Relaxed structures: P42/mnm TaO2(100) on R-3 ZnSnF6(01-12)

2 cells of TaO2(100) on 1 of ZnSnF6(01-12), with [010] along [2-1-10]; the film is strained by +1.1% and −3.9% in the plane and +1.2% along its normal. The learned potential PET-MAD placed the film on the substrate, for up to three pairs of terminations. DFT then relaxed up to 6 Å on each side of the interface, with the rest of the substrate held and the rest of the film rigid, and the same atoms of each slab alone.

The interface (30 F, 20 O, 5 Sn, 10 Ta and 5 Zn atoms), relaxed in r2SCAN+rVV10:
70
Lattice="5 0 0 0 5.4848 0 0 0 44.8" pbc="T T F"
F 3.209 4.758 6.774
F 1.49 2.898 8.026
F 0.847 0.159 8.083
Sn 2.477 4.571 8.517
Zn 0.012 1.805 8.718
F 3.369 0.788 9.112
F 4.037 3.456 9.099
F 1.826 4.374 10.391
F 0.788 1.616 10.533
F 3.407 2.421 11.772
F 4.126 5.192 11.767
Sn 0 1.39 12.323
Zn 2.5 4.132 12.323
F 1.609 0.372 12.864
F 0.87 3.082 12.87
F 4.261 1.165 14.145
F 3.239 3.894 14.182
F 1.63 1.977 15.458
F 0.891 4.687 15.463
Zn 0 0.927 16.005
Sn 2.5 3.669 16.005
F 4.109 2.651 16.546
F 3.37 5.361 16.552
F 1.761 3.444 17.827
F 0.739 0.689 17.864
F 3.391 1.481 19.145
F 4.13 4.256 19.14
Sn 4.997 0.46 19.689
Zn 2.491 3.206 19.659
F 0.868 2.152 20.223
F 1.611 4.929 20.207
F 4.348 0.217 21.535
F 3.248 3.036 21.5
F 1.701 1.092 22.81
F 0.92 3.768 22.966
Sn 2.582 2.773 23.325
Zn 0.091 0.025 23.457
F 4.206 1.784 23.737
F 3.36 4.491 23.896
F 1.983 2.424 25.22
O 0.578 0.189 25.402
O 4.509 3.087 26.07
Ta 0.654 1.691 26.758
Ta 0.532 4.49 26.949
O 1.876 0.35 27.754
O 1.75 3.108 27.812
O 4.32 1.718 28.282
O 4.226 4.517 28.344
Ta 3.101 0.441 29.339
Ta 3.121 3.052 29.313
O 1.917 1.762 30.368
O 1.953 4.487 30.35
O 4.446 0.361 30.794
O 4.408 3.124 30.817
Ta 0.605 1.744 31.812
Ta 0.605 4.487 31.812
O 1.717 0.373 32.901
O 1.717 3.115 32.901
O 4.261 1.738 33.31
O 4.261 4.481 33.31
Ta 3.086 0.368 34.301
Ta 3.086 3.111 34.301
O 1.922 1.74 35.387
O 1.922 4.482 35.387
O 4.265 0.375 35.969
O 4.265 3.117 35.969
Ta 0.565 1.747 36.716
Ta 0.565 4.489 36.716
O 0.927 0.375 38.038
O 0.927 3.118 38.038

The strained slab of P42/mnm TaO2(100) alone (20 O and 10 Ta atoms), relaxed in r2SCAN+rVV10:
30
Lattice="5 0 0 0 5.4848 0 0 0 25.6" pbc="T T F"
O 0.872 3.084 6.479
O 4.628 0.354 6.947
Ta 0.631 4.435 7.827
Ta 0.579 1.787 7.874
O 1.764 0.387 8.807
O 1.817 3.099 8.879
O 4.229 1.772 9.294
O 4.283 4.484 9.278
Ta 3.134 0.349 10.327
Ta 3.126 3.176 10.357
O 1.982 1.749 11.393
O 1.952 4.522 11.4
O 4.438 0.393 11.82
O 4.476 3.113 11.808
Ta 0.628 1.754 12.832
Ta 0.628 4.497 12.832
O 1.74 0.383 13.921
O 1.74 3.126 13.921
O 4.284 1.748 14.331
O 4.284 4.491 14.331
Ta 3.108 0.378 15.321
Ta 3.108 3.121 15.321
O 1.945 1.75 16.407
O 1.945 4.492 16.407
O 4.287 0.385 16.99
O 4.287 3.127 16.99
Ta 0.588 1.757 17.736
Ta 0.588 4.499 17.736
O 0.95 0.386 19.059
O 0.95 3.128 19.059
